Relaxed point defects in Hg2MoSeO6 (Pbcm)

Each is one defect in a periodic cell, named by the atoms that it adds and removes. Nearby atoms may have rearranged, and its site needn't be the most stable one. Unless it was free, the lattice is the bulk crystal's, which may come from another functional.

One interstitial Li atom (Hg16LiMo8O48Se8, charge +3), loosely relaxed in r2SCAN:
81
Lattice="-6.5494 0 7.1835 6.5494 0 7.1835 0 13.422 0" pbc="T T T"
O -0.296 4.829 0.344
Hg -0.219 7.024 1.746
Hg 0.735 13.318 1.687
O 0.358 11.302 3.127
O -0.23 4.66 3.311
Mo 1.377 9.924 3.433
Mo -1.443 3.491 3.592
O -0.554 2.044 3.915
O -3.463 2.175 3.906
O 3.039 8.623 3.879
O 0.24 8.744 3.91
O -3.39 8.761 3.931
O 3.336 2.064 4.145
Hg 3.589 12.408 4.777
Hg -0.33 13.211 4.985
O 4.645 7.094 5.205
Se 4.111 8.729 5.229
O 1.912 10.653 5.209
O -4.775 0.373 5.254
O 1.767 0.398 5.305
Hg 2.668 5.771 5.307
O -1.907 7.106 5.308
Se -2.361 8.762 5.332
O -4.589 10.649 5.276
Se -4.398 2.039 5.419
Se 2.201 2.083 5.419
O -1.892 3.935 5.42
O 4.626 4.07 5.408
Hg 0.207 6.482 5.427
Hg -3.874 5.775 5.463
Hg -2.645 12.48 5.793
O 3.016 8.611 6.548
Hg 4.866 0.438 6.58
O -3.186 1.877 6.592
O -3.484 8.637 6.627
O 3.201 2.034 6.809
O 0.227 9.11 6.804
O 6.119 2.247 6.885
O -0.488 1.836 6.957
Mo -5.146 10.002 6.988
Mo 1.52 10.194 7.031
Mo -1.456 3.262 7.186
Mo 5.081 3.635 7.246
O 3.5 11.3 7.343
O -6.152 11.361 7.386
O 0.731 11.668 7.474
O -0.288 4.439 7.554
O -3.144 4.657 7.608
O 3.41 4.833 7.649
O -3.38 11.354 7.554
Li -0.093 13.419 7.932
Hg 3.864 7.67 8.747
Se 4.5 11.217 8.691
O 5.01 12.917 8.71
O -4.815 9.378 8.831
O 2.022 9.536 8.833
O -4.663 6.339 8.895
Hg -0.217 6.986 8.869
Hg -2.701 7.548 8.87
Se -2.238 11.271 8.851
O -1.682 12.863 8.897
Hg -3.597 1.125 9.037
O -1.975 2.727 9.014
O 4.672 2.979 8.978
Se -4.22 4.664 8.956
Se 2.367 4.734 9.038
O 1.885 6.39 8.995
O 3.443 11.508 10.043
O -3.405 11.304 10.13
Hg 3.407 0.266 10.284
O -3.151 4.765 10.29
O 3.479 4.872 10.339
O 0.78 11.596 10.29
O -0.36 4.607 10.379
Mo 1.602 10.056 10.608
Mo -1.48 3.394 10.815
O 0.315 8.993 10.915
O -0.453 2.069 11.2
Hg -0.252 12.864 11.751
Hg 0.231 6.506 12.42
O 0.247 8.824 13.755

One interstitial Li atom (Hg16LiMo8O48Se8, charge -1), loosely relaxed in r2SCAN:
81
Lattice="-6.5494 0 7.1835 6.5494 0 7.1835 0 13.422 0" pbc="T T T"
O -0.314 4.985 0.43
O 0.208 10.96 0.378
Hg 0.387 0.154 1.071
Hg -0.301 7.085 1.824
O -1.443 2.913 1.865
Hg 2.081 0.521 3.066
O 0.394 11.144 3.069
O -0.419 4.924 3.404
Mo 1.548 9.96 3.476
Mo -1.289 3.457 3.669
O 0.547 8.606 3.85
O -2.813 1.896 3.994
O -3.519 8.571 4.012
O 3.317 8.693 3.991
O -0.057 2.391 4.203
O 3.207 2.23 4.392
Hg -2.422 12.478 4.713
Hg 3.823 12.546 5.057
O -4.469 0.321 5.177
Se -4.065 1.988 5.184
Se -2.296 8.734 5.194
O -1.842 7.071 5.315
O 1.903 10.632 5.264
Hg -3.783 5.673 5.363
O 4.738 7.063 5.417
Se 4.302 8.735 5.378
O -1.962 3.992 5.473
O 4.658 4.118 5.484
Hg 2.766 5.79 5.489
Hg 0.286 6.463 5.473
Hg -0.164 13.378 5.505
Se 2.397 2.275 5.907
O 1.864 0.642 5.992
O 3.137 8.675 6.645
O -3.2 8.857 6.64
O -3.251 1.969 6.697
O -6.022 8.484 6.713
O 0.31 8.833 6.694
O -0.549 2.024 6.96
O 3.674 2.063 7.037
Mo -5.103 9.897 7.058
Mo 1.447 10.072 7.056
Mo 5.29 3.588 7.245
Li -3.379 0.147 7.328
Mo -1.582 3.368 7.285
O 0.414 11.393 7.43
O -3.577 11.566 7.467
O -0.424 4.591 7.634
O 3.151 11.403 7.575
O -3.247 4.73 7.707
O 3.457 4.776 7.74
Se -2.385 11.348 8.686
O -1.957 13.029 8.708
O -4.526 9.329 8.846
Hg -0.275 6.893 8.932
Hg -2.715 7.673 8.872
Hg 3.754 7.707 8.916
O 1.836 9.405 8.873
Se 4.194 11.295 8.901
Hg 2.678 0.75 8.969
Se 2.333 4.628 9.016
O -4.71 6.403 9.044
Hg 0.139 0.249 9.069
O -2.029 2.809 9.08
Se -4.287 4.735 9.076
O 1.844 6.288 9.074
O 4.624 12.942 9.068
O -3.327 11.284 10.115
O 0.226 11.236 10.253
O 3.08 11.295 10.276
O 3.363 4.59 10.368
O -3.175 4.817 10.381
O -0.38 4.557 10.469
Mo 1.318 9.981 10.668
Mo -1.566 3.371 10.848
O 0.253 8.671 11.013
O -0.595 1.995 11.218
Hg 0.301 6.382 12.474
O 1.694 10.554 12.457
Hg -0.273 13.319 12.88
O -0.06 2.515 13.863

One interstitial Li atom (Hg16LiMo8O48Se8, atomic moments summing to 0.8 μB), loosely relaxed in r2SCAN:
81
Lattice="-6.5494 0 7.1835 6.5494 0 7.1835 0 13.422 0" pbc="T T T"
O -0.323 4.828 0.412
O 0.269 11.074 0.399
Hg 0.295 0.061 1.063
O -1.62 2.82 1.843
Hg -0.269 7.053 1.819
Hg 2.15 1.038 2.643
O 0.353 11.226 3.141
O -0.395 4.802 3.329
Mo 1.516 10.04 3.53
Mo -1.342 3.402 3.643
O 0.525 8.671 3.862
O -2.932 1.867 4.028
O -3.475 8.635 4.019
O 3.335 8.796 4.022
O -0.148 2.257 4.107
O 3.317 2.067 4.257
Hg -2.531 12.459 4.779
Se -2.275 8.757 5.236
O -4.576 0.355 5.317
Se -4.113 2.022 5.274
O -1.845 7.084 5.317
O -4.791 10.596 5.319
O 1.894 10.661 5.332
Hg 3.831 12.385 5.314
O -1.948 3.967 5.435
O 4.641 4.03 5.448
Hg -3.793 5.726 5.363
Hg 0.278 6.452 5.417
O 4.724 7.061 5.413
Se 4.282 8.734 5.436
Hg 2.757 5.761 5.463
Hg -0.23 13.278 5.531
O 1.873 0.442 5.664
Se 2.383 2.092 5.722
O -3.206 1.975 6.727
O 3.093 8.632 6.676
O 0.285 8.806 6.71
O -3.196 8.87 6.674
O -5.991 8.564 6.808
O 3.585 1.929 6.912
O -0.472 2.042 6.908
Mo -5.05 9.967 7.101
Mo 1.409 10.037 7.113
Mo 5.216 3.484 7.243
Li -3.263 0.153 7.321
Mo -1.514 3.379 7.254
O 0.376 11.358 7.492
O -0.377 4.621 7.574
O 3.152 11.35 7.581
O -3.53 11.615 7.551
O -3.192 4.741 7.685
O 3.408 4.682 7.691
O -1.929 13.115 8.798
Hg -0.261 6.91 8.944
Hg 3.793 7.639 8.927
Hg -2.696 7.733 8.946
O 1.81 9.393 8.918
O -4.465 9.453 8.924
Se 4.192 11.292 8.917
Se -2.43 11.458 8.868
Hg 0.181 0.271 9.023
Hg 2.705 0.801 9.01
O -1.938 2.828 9.048
Se 2.313 4.615 9.007
Se -4.245 4.735 9.039
O 1.862 6.287 9.019
O -4.684 6.402 9.034
O 4.645 12.943 9.002
O -3.452 11.559 10.241
O 0.258 11.257 10.325
O 3.059 11.356 10.254
O 3.359 4.608 10.351
O -3.155 4.774 10.366
O -0.335 4.628 10.462
Mo 1.337 9.982 10.715
Mo -1.48 3.404 10.822
O 0.265 8.696 11.094
O -0.466 2.058 11.18
Hg 0.299 6.407 12.535
Hg -0.259 13.262 12.628
O -0.189 2.312 13.908

One interstitial Li atom (Hg16LiMo8O48Se8, charge +3), loosely relaxed in HSE06:
81
Lattice="-6.5494 0 7.1835 6.5494 0 7.1835 0 13.422 0" pbc="T T T"
Hg -0.218 7.02 1.737
Hg 0.743 13.317 1.679
O 0.413 11.287 3.129
O -0.263 4.621 3.311
Mo 1.419 9.928 3.428
Mo -1.474 3.483 3.59
O -0.604 2.047 3.903
O -3.486 2.164 3.906
O 3.068 8.628 3.898
O -3.364 8.776 3.932
O 0.29 8.769 3.902
O 3.309 2.063 4.144
Hg 3.593 12.392 4.776
Hg -0.325 13.218 5.003
O -4.768 0.361 5.228
O 4.648 7.105 5.235
Se 4.12 8.729 5.245
O 1.946 10.657 5.212
O 1.763 0.394 5.278
Hg 2.676 5.765 5.311
O -1.897 7.121 5.296
Se -2.355 8.763 5.327
O -4.548 10.639 5.28
Se -4.407 2.016 5.402
Se 2.192 2.062 5.413
O -1.916 3.921 5.414
O 4.587 4.051 5.417
Hg -3.859 5.777 5.449
Hg 0.212 6.494 5.403
Hg -2.659 12.454 5.78
Hg 4.835 0.434 6.567
O -3.21 1.877 6.57
O -3.459 8.639 6.618
O 3.043 8.635 6.561
O 3.182 2 6.793
O 0.275 9.158 6.809
O 6.068 2.248 6.896
O -0.527 1.857 6.976
Mo -5.104 10.005 6.993
Mo 1.556 10.222 7.034
Mo -1.492 3.263 7.184
Mo 5.047 3.621 7.248
O -6.093 11.349 7.386
O 3.517 11.312 7.358
O 6.208 4.794 7.534
O 0.771 11.677 7.471
O -0.339 4.423 7.551
O -3.166 4.66 7.612
O -3.335 11.337 7.559
O 3.375 4.812 7.653
Li -0.118 13.418 7.944
Se 4.507 11.24 8.698
O 5.028 12.913 8.7
Hg 3.844 7.669 8.764
O -4.777 9.39 8.833
O 2.042 9.566 8.845
O -4.669 6.333 8.891
Hg -0.212 6.976 8.872
Hg -2.715 7.545 8.872
Se -2.215 11.272 8.852
O -1.675 12.854 8.902
Hg -3.593 1.136 9.025
O -2.011 2.74 9.01
O 4.634 2.989 8.978
Se -4.231 4.671 8.951
Se 2.357 4.733 9.038
O 1.882 6.378 8.994
O 3.457 11.539 10.032
O -3.362 11.287 10.129
Hg 3.416 0.284 10.26
O -3.185 4.761 10.285
O 3.455 4.861 10.334
O 0.798 11.586 10.322
O -0.411 4.589 10.391
Mo 1.625 10.069 10.612
Mo -1.52 3.393 10.816
O 0.357 9.019 10.916
O -0.5 2.092 11.188
Hg -0.242 12.851 11.767
Hg 0.223 6.506 12.445
O 0.289 8.854 13.764

One interstitial Li atom (Hg16LiMo8O48Se8, charge +1), loosely relaxed in HSE06:
81
Lattice="-6.5494 0 7.1835 6.5494 0 7.1835 0 13.422 0" pbc="T T T"
O -0.354 4.574 0.463
Hg 0.263 0.098 1.613
Hg -0.24 7.011 1.771
O 0.385 11.224 3.145
O -0.465 4.67 3.313
Mo 1.571 10.069 3.519
Mo -1.481 3.371 3.689
O 0.615 8.707 3.832
O -3.357 8.683 3.976
O 3.391 8.874 3.999
O -0.355 2.173 4.098
O -3.117 1.925 4.164
O 3.282 2.079 4.208
Hg -2.741 12.395 5.017
Se -2.228 8.759 5.246
O -4.734 0.329 5.319
O -1.82 7.091 5.301
O -4.556 10.689 5.288
O 1.926 10.689 5.318
Hg -0.267 13.144 5.261
Se -4.309 1.993 5.381
Hg -3.788 5.799 5.417
Hg 0.287 6.454 5.415
O 4.723 7.096 5.382
Se 4.291 8.761 5.428
Hg 3.794 12.428 5.38
O 1.811 0.385 5.493
O -1.975 3.96 5.492
O 4.626 3.986 5.489
Hg 2.765 5.784 5.516
Se 2.248 2.042 5.582
O 3.101 8.632 6.638
O -3.19 8.838 6.64
O 0.33 8.867 6.703
O -3.407 1.984 6.814
O 3.371 1.956 6.828
O -5.973 8.833 6.806
O 6.118 2.066 6.865
O -0.779 1.885 6.972
Mo -4.927 10.125 7.095
Mo 1.45 10.067 7.108
Li -2.244 0.547 7.275
Mo -1.587 3.378 7.29
Mo 5.091 3.353 7.275
O 3.216 11.328 7.534
O -6.037 11.359 7.483
O 0.441 11.373 7.496
O -0.31 4.43 7.597
O -3.294 11.624 7.562
O 3.391 4.696 7.738
O -3.127 4.786 7.728
O 4.712 12.96 8.835
Hg 3.8 7.603 8.896
Hg -2.681 7.79 8.926
O 1.859 9.428 8.904
O -4.409 9.546 8.903
Se 4.255 11.313 8.863
O -1.779 13.139 8.935
Se 2.302 4.648 9.047
O 1.852 6.306 9.021
O -4.671 6.408 8.999
Hg -0.261 6.932 8.963
Se -2.332 11.503 8.953
Hg 0.374 0.216 9.085
Hg 2.821 1 9.076
O 4.657 2.733 9.078
O -2.055 2.836 9.1
Se -4.21 4.764 9.059
Hg -4.085 1.119 9.556
O 3.167 11.401 10.174
O -3.437 11.651 10.238
O 3.322 4.676 10.398
O -3.184 4.829 10.406
O 0.398 11.274 10.36
O -0.405 4.659 10.473
Mo 1.473 10.007 10.699
Mo -1.51 3.436 10.861
O 0.41 8.772 11.149
O -0.479 2.133 11.187
Hg -0.296 13.16 12.505
Hg 0.281 6.466 12.607

One interstitial Li atom (Hg16LiMo8O48Se8, charge -1), loosely relaxed in HSE06:
81
Lattice="-6.5494 0 7.1835 6.5494 0 7.1835 0 13.422 0" pbc="T T T"
O -0.38 4.914 0.449
Hg 0.407 0.283 1.181
Hg -0.311 7.085 1.792
O -1.603 2.905 1.871
O 0.621 11.217 3.044
Hg 2.269 0.349 3.062
O -0.506 4.861 3.418
Mo 1.649 9.952 3.456
Mo -1.396 3.431 3.662
O 0.54 8.712 3.81
O -2.922 1.885 4.023
O -3.471 8.589 3.989
O 3.264 8.557 4.03
O -0.191 2.349 4.156
O 3.059 2.368 4.38
Hg -2.472 12.441 4.736
Hg 3.823 12.677 5.081
O -4.499 0.271 5.211
Se -4.122 1.933 5.241
Se -2.264 8.721 5.173
O 2.008 10.593 5.249
O -1.822 7.07 5.275
O -4.756 10.562 5.254
Hg -3.783 5.659 5.371
Hg 0.3 6.476 5.42
Se 4.288 8.7 5.365
O -2.044 3.955 5.484
O 4.601 4.142 5.5
Hg 2.768 5.796 5.479
O 4.761 7.06 5.456
Hg -0.223 13.402 5.511
Se 2.251 2.344 5.871
O 1.76 0.717 5.961
O -3.154 8.843 6.607
O -3.283 1.908 6.719
O -5.972 8.556 6.692
O 3.181 8.669 6.662
O 0.365 8.897 6.681
O -0.613 2.046 6.978
O 3.512 2.156 7.012
Mo -5.016 9.915 7.039
Mo 1.523 10.085 7.032
Mo 5.179 3.582 7.241
Mo -1.643 3.367 7.294
Li -3.263 0.12 7.403
O 0.541 11.421 7.391
O -6.205 11.002 7.541
O 3.259 11.393 7.543
O -3.472 11.532 7.509
O -0.506 4.577 7.636
O -3.326 4.69 7.7
O 3.402 4.831 7.773
Se -2.236 11.286 8.665
O -1.846 12.964 8.728
O -4.473 9.309 8.825
Hg -2.742 7.66 8.863
Hg 3.746 7.693 8.919
O 1.886 9.438 8.86
Se 4.26 11.354 8.884
Hg 2.72 0.83 8.96
Se 2.279 4.66 9.023
O -4.75 6.395 9.003
Hg -0.3 6.897 8.953
O 4.64 12.998 9.031
Hg 0.21 0.248 9.08
O -2.093 2.823 9.083
Se -4.33 4.74 9.077
O 1.807 6.308 9.111
O -3.068 11.094 10.124
O 3.148 11.309 10.231
O -3.209 4.864 10.345
O 0.319 11.244 10.261
O 3.273 4.574 10.383
O -0.454 4.523 10.497
Mo 1.386 9.986 10.65
Mo -1.655 3.375 10.849
O 0.313 8.717 11
O -0.735 2.005 11.233
Hg 0.31 6.388 12.521
Hg -0.21 13.176 12.922
O -0.218 2.464 13.911

One interstitial Li atom (Hg16LiMo8O48Se8, charge +2, atomic moments summing to 0.9 μB), loosely relaxed in HSE06:
81
Lattice="-6.5494 0 7.1835 6.5494 0 7.1835 0 13.422 0" pbc="T T T"
Hg -0.25 7.026 1.727
Hg 0.663 13.405 1.71
O 0.373 11.299 3.135
O -0.234 4.59 3.317
Mo 1.39 9.948 3.428
Mo -1.454 3.462 3.607
O 3.073 8.618 3.826
O -0.595 2.017 3.897
O -3.461 2.13 3.92
O -3.305 8.804 3.945
O 0.277 8.765 3.895
O 3.286 2.078 4.142
Hg 3.565 12.308 4.901
O 4.67 7.096 5.147
Hg -0.333 13.191 5.094
Se 4.128 8.717 5.169
O 1.95 10.614 5.197
O -4.767 0.396 5.32
O 1.762 0.39 5.307
Hg 2.682 5.765 5.319
O -1.889 7.132 5.34
O -4.599 10.734 5.31
Se -4.381 2.032 5.43
Se 2.206 2.049 5.446
O -1.874 3.899 5.425
O 4.565 4.064 5.431
Hg 0.223 6.511 5.414
Se -2.336 8.782 5.364
Hg -3.844 5.801 5.476
Hg -2.714 12.49 5.774
Hg 4.994 0.482 6.386
O 3.063 8.592 6.483
O -3.183 1.916 6.611
O -3.476 8.661 6.622
O 3.251 1.972 6.784
O 0.287 9.051 6.791
O 6.102 2.284 6.899
O -0.497 1.84 7.015
Mo -5.136 10.057 6.992
Mo 1.551 10.137 7.059
Mo -1.472 3.237 7.207
Mo 5.035 3.629 7.264
O 3.496 11.315 7.318
O -6.137 11.376 7.429
O 0.728 11.589 7.43
O 6.184 4.817 7.543
O -0.327 4.411 7.573
O -3.146 4.685 7.611
O -3.363 11.347 7.572
O 3.363 4.808 7.669
Li -0.041 13.271 8.098
Se 4.528 11.28 8.633
O 4.994 12.962 8.635
Hg -2.717 7.563 8.844
Hg 3.84 7.797 8.779
O -4.802 9.421 8.83
O 2.135 9.497 8.758
Se -4.233 4.683 8.933
O -4.685 6.339 8.868
Hg -0.219 6.972 8.87
Se -2.258 11.282 8.874
O -1.713 12.866 8.897
Hg -3.616 1.101 9.048
O -2.018 2.74 9.026
O 4.641 2.993 8.984
O 1.88 6.372 9.039
Se 2.366 4.738 9.073
O 3.504 11.525 9.998
O -3.4 11.323 10.149
O 0.889 11.692 10.174
Hg 3.332 0.235 10.251
O -3.203 4.774 10.279
O -0.432 4.612 10.405
O 3.479 4.856 10.36
Mo 1.668 10.051 10.632
Mo -1.537 3.408 10.826
O 0.364 9.027 10.835
O -0.511 2.126 11.218
Hg -0.222 12.609 11.667
Hg 0.243 6.532 12.423
O 0.272 8.89 13.744

One interstitial Li atom (Hg16LiMo8O48Se8, atomic moments summing to 0.8 μB), loosely relaxed in HSE06:
81
Lattice="-6.5494 0 7.1835 6.5494 0 7.1835 0 13.422 0" pbc="T T T"
O 0.322 11.038 0.397
Hg 0.287 0.081 1.071
O -1.662 2.835 1.84
Hg -0.266 7.04 1.813
Hg 2.142 1.055 2.628
O 0.411 11.209 3.146
O -0.444 4.781 3.331
Mo 1.562 10.041 3.53
Mo -1.385 3.403 3.641
O 0.581 8.692 3.852
O -2.966 1.877 4.022
O -3.439 8.639 4.024
O 3.366 8.804 4.031
O -0.203 2.274 4.096
O 3.273 2.078 4.264
Hg -2.538 12.433 4.796
Se -2.251 8.745 5.235
O -4.568 0.343 5.3
Se -4.128 1.999 5.269
O -1.83 7.084 5.311
O -4.747 10.588 5.319
O 1.929 10.659 5.332
Hg 3.839 12.381 5.308
O -1.978 3.947 5.437
O 4.594 4.029 5.446
Hg -3.777 5.705 5.371
Hg 0.29 6.462 5.412
O 4.725 7.068 5.415
Se 4.297 8.73 5.441
Hg 2.764 5.754 5.451
Hg -0.225 13.288 5.486
O 1.86 0.462 5.655
Se 2.355 2.1 5.718
O -3.23 1.961 6.713
O 3.122 8.64 6.671
O 0.334 8.835 6.716
O -3.152 8.871 6.664
O -5.924 8.571 6.809
O 3.541 1.945 6.908
O -0.52 2.043 6.914
Mo -5.005 9.964 7.101
Mo 1.446 10.048 7.116
Mo 5.168 3.493 7.242
Li -3.261 0.156 7.334
Mo -1.547 3.362 7.255
O 0.42 11.345 7.488
O -0.416 4.582 7.571
O 6.162 4.822 7.593
O 3.174 11.353 7.593
O -3.494 11.62 7.554
O -3.211 4.734 7.688
O 3.369 4.689 7.703
O -1.905 13.103 8.792
Hg -0.278 6.896 8.948
Hg 3.769 7.64 8.936
O 1.84 9.416 8.92
O -4.421 9.462 8.921
Se 4.2 11.3 8.924
Se -2.404 11.46 8.861
Hg 0.192 0.275 9.032
Hg 2.716 0.812 9.004
Se 2.29 4.624 9.013
Se -4.258 4.738 9.028
O 1.844 6.282 9.028
O -4.687 6.393 9.019
Hg -2.7 7.75 8.951
O 4.632 12.939 9.01
O -1.97 2.831 9.05
O -3.414 11.558 10.226
O 3.324 4.608 10.349
O 0.302 11.235 10.344
O 3.087 11.347 10.256
O -3.193 4.768 10.356
O -0.383 4.607 10.464
Mo 1.373 9.979 10.72
Mo -1.52 3.405 10.821
O 0.315 8.71 11.101
O -0.525 2.077 11.186
Hg 0.298 6.419 12.541
Hg -0.258 13.234 12.674
O -0.243 2.353 13.908

One interstitial C atom (CHg16Mo8O48Se8, charge +2, atomic moments summing to 1.7 μB), loosely relaxed in r2SCAN:
81
Lattice="-6.5494 0 7.1835 6.5494 0 7.1835 0 13.422 0" pbc="T T T"
O -0.068 4.636 0.344
Hg 0.292 0.188 1.789
Hg -0.268 7.112 1.875
O 1.824 6.429 2.141
Se 2.063 4.855 2.805
O -0.678 4.795 3.208
O 0.369 11.296 3.222
Mo -1.502 3.318 3.531
Mo 1.524 10.092 3.629
O -2.949 1.687 3.904
O -0.209 2.283 3.957
O 3.207 2.307 3.999
O 0.526 8.759 4.026
O -3.429 8.62 4.075
O 3.338 8.854 4.075
Se -4.05 1.822 5.218
Hg -3.843 5.64 5.187
O -4.602 0.199 5.259
O 1.92 0.448 5.343
O -2.176 3.851 5.27
O -1.89 6.98 5.305
Hg -0.171 13.125 5.348
Se 2.285 2.123 5.415
O 4.747 7.16 5.44
Se -2.323 8.659 5.382
Se 4.346 8.862 5.445
O -4.554 10.649 5.416
O 1.934 10.75 5.418
Hg -2.598 12.263 5.446
Hg 3.856 12.469 5.418
Hg 0.161 6.389 5.562
Hg 2.706 6.233 5.666
O -2.924 1.689 6.544
O 3.544 1.978 6.629
O 3.204 8.73 6.716
O -3.339 8.616 6.751
O -6.102 8.745 6.84
O 0.423 8.801 6.805
O -0.147 2.562 6.897
Mo -1.673 3.272 7.108
Mo 4.884 3.432 7.122
C -5.727 3.679 7.248
Mo -5.021 10.033 7.217
Mo 1.485 10.085 7.207
O -4.511 3.837 7.304
O -1.366 4.917 7.487
O 3.494 4.757 7.636
O -6.113 11.309 7.568
O 0.389 11.34 7.606
O -3.302 11.395 7.644
O 3.206 11.416 7.676
Se 2.172 4.609 8.825
Hg 0.258 0.251 8.864
Hg -3.821 0.99 8.941
O -2.095 2.689 8.903
O 4.8 2.713 8.865
O 1.853 6.294 8.891
Hg 2.752 0.72 8.966
Hg -0.246 7.043 9.017
Hg -2.719 7.723 9.038
Hg 3.797 7.744 9.024
O -4.564 9.445 9.009
O 1.923 9.427 9.004
Se 4.313 11.319 8.981
Se -2.277 11.419 9.026
O 4.751 13.004 8.973
O -1.834 13.092 8.963
O -0.209 4.406 10.22
O 3.082 4.367 10.216
O -2.824 4.961 10.298
O 3.283 11.36 10.343
O -3.397 11.537 10.313
O 0.493 11.414 10.424
Mo -1.439 3.296 10.652
Mo 1.5 10.078 10.799
O -0.53 1.895 11.034
O 0.338 8.866 11.18
O -1.659 3.903 12.542
Hg 0.32 6.562 12.519
Hg -0.181 13.052 12.542
O 0.206 2.553 14.089

One interstitial C atom (CHg16Mo8O48Se8, charge +4), loosely relaxed in r2SCAN:
81
Lattice="-6.5494 0 7.1835 6.5494 0 7.1835 0 13.422 0" pbc="T T T"
O -0.26 4.703 0.433
Hg 0.297 0.064 1.755
Hg -0.439 7.054 1.841
O 1.721 6.537 2.03
O 0.669 11.383 3.111
O -0.351 4.685 3.257
Mo -1.341 3.322 3.596
Mo 1.466 9.939 3.59
O 0.188 8.855 3.893
O -3.609 8.54 3.982
O -2.926 1.9 4.089
O -0.191 2.173 4.106
O 3.261 2.216 4.054
O 3.064 8.632 4.095
Hg -4.085 5.831 4.854
Hg -2.531 12.507 5.011
O -2.003 7.018 5.244
Hg -0.011 12.953 5.197
Se -4.162 2.006 5.251
Se -2.489 8.665 5.3
O -4.721 10.507 5.341
O -4.507 0.315 5.359
O 2.026 0.335 5.448
O -1.944 4.013 5.389
O 4.837 4.015 5.385
Hg 0.12 6.487 5.369
O 1.834 10.619 5.376
Se 2.377 2.031 5.501
O 4.547 7.076 5.547
Se 4.086 8.733 5.477
Hg 2.573 5.819 5.663
Hg 3.979 12.51 5.687
O 3.664 1.942 6.643
O -3.557 8.529 6.642
O -3.24 2.183 6.717
O 2.919 8.624 6.736
O 0.094 8.93 6.794
O -0.414 1.792 7.147
Mo 5.294 3.389 7.148
Mo -2.035 3.845 7.227
Mo -5.097 9.921 7.161
Mo 1.337 10.047 7.156
O -0.531 4.551 7.564
O 3.433 4.642 7.611
O -2.953 11.073 7.553
O 3.184 11.308 7.635
O -5.851 11.403 7.578
O 0.443 11.469 7.596
O -3.286 5.102 7.681
C -0.969 0.998 7.808
O -1.516 0.202 8.458
Hg 3.001 1.24 8.796
O -2.236 2.927 8.91
Se 2.319 4.563 8.911
O 1.801 6.215 8.92
Hg 3.655 7.671 8.878
Se -2.038 10.861 8.904
O 4.857 2.713 8.978
Hg -0.298 6.892 8.959
Hg -2.721 7.792 8.973
O -4.581 9.35 8.964
O 1.72 9.368 8.965
Se 4.255 11.223 8.972
O 4.774 12.862 8.978
Hg -4.088 1.376 9.053
Se -4.403 4.915 9.246
Hg 1.187 13.049 9.505
O -2.955 11.177 10.23
O -0.444 4.629 10.25
O 3.385 4.625 10.267
O 3.152 11.289 10.303
O -3.223 4.95 10.42
O 0.302 11.278 10.401
Mo -1.504 3.393 10.775
Mo 1.341 9.88 10.793
O -0.471 2.057 10.937
O 0.138 8.727 11.147
Hg -0.084 13.108 12.638
Hg 0.084 6.463 12.661
O -0.119 2.179 13.939
O 0.144 8.859 14.09

One interstitial C atom (CHg16Mo8O48Se8), loosely relaxed in r2SCAN:
81
Lattice="-6.5494 0 7.1835 6.5494 0 7.1835 0 13.422 0" pbc="T T T"
O -0.342 4.558 0.417
Hg -0.396 6.868 1.373
Hg 0.319 0.271 1.823
O 0.331 11.314 3.238
O -0.469 4.734 3.256
Mo 1.732 10.39 3.506
Mo -1.461 3.397 3.646
O -0.083 7.869 3.814
C 0.554 8.848 3.882
O -0.3 2.19 4.025
O -3.385 8.514 4.047
O 3.069 8.721 3.974
O -3.098 1.959 4.108
O 3.353 2.062 4.116
O 4.65 7.088 5.218
Se 4.237 8.771 5.255
O -4.605 10.655 5.302
Hg -2.704 12.431 5.298
O -4.68 0.357 5.358
O 1.839 0.426 5.43
Se -4.224 2.022 5.394
Hg 2.719 5.793 5.433
Se -2.345 8.617 5.394
O 2.158 10.912 5.426
Hg -0.28 13.244 5.389
Se 2.291 2.083 5.465
O -1.912 3.96 5.463
O 4.646 3.987 5.454
Hg -3.885 5.7 5.476
Hg 3.862 12.493 5.472
O -1.934 6.943 5.612
Hg 0.182 6.182 5.749
O 3.251 8.762 6.634
O 0.502 8.941 6.612
O -3.44 8.705 6.701
O -3.201 1.968 6.764
O 3.382 1.997 6.783
O 6.137 2.024 6.85
O -0.43 2.038 6.899
Mo -5.1 10.099 7.138
Mo 1.565 10.185 7.119
Mo 5.076 3.317 7.235
Mo -1.533 3.303 7.257
O 0.47 11.445 7.533
O -6.098 11.46 7.495
O -3.329 11.561 7.539
O -0.461 4.586 7.673
O -3.237 4.685 7.683
O 3.388 4.712 7.735
O 3.262 11.481 7.71
O -4.555 9.551 8.825
Se -2.197 11.477 8.798
O -4.769 6.364 8.936
Hg -2.811 7.697 8.884
Hg 3.734 7.653 8.891
O 1.951 9.45 8.905
O -1.753 13.141 8.858
Hg 0.365 0.288 8.984
O 4.661 2.726 9.045
Se 2.269 4.64 9.034
Se -4.299 4.704 9.037
O 1.785 6.304 9.03
Hg -0.323 6.986 9.025
Se 4.35 11.364 9.01
Hg 2.828 0.946 9.068
Hg -3.775 0.993 9.061
O -1.99 2.728 9.055
O 4.773 13.046 9.097
O -3.196 11.524 10.229
O 0.407 11.298 10.322
O 3.278 11.319 10.348
O -0.458 4.689 10.425
O 3.294 4.676 10.403
O -3.21 4.812 10.352
Mo 1.495 10.037 10.721
Mo -1.502 3.386 10.836
O 0.418 8.744 11.077
O -0.37 2.147 11.175
Hg 0.218 6.467 12.505
Hg -0.242 13.205 12.526
O 0.286 8.885 13.924
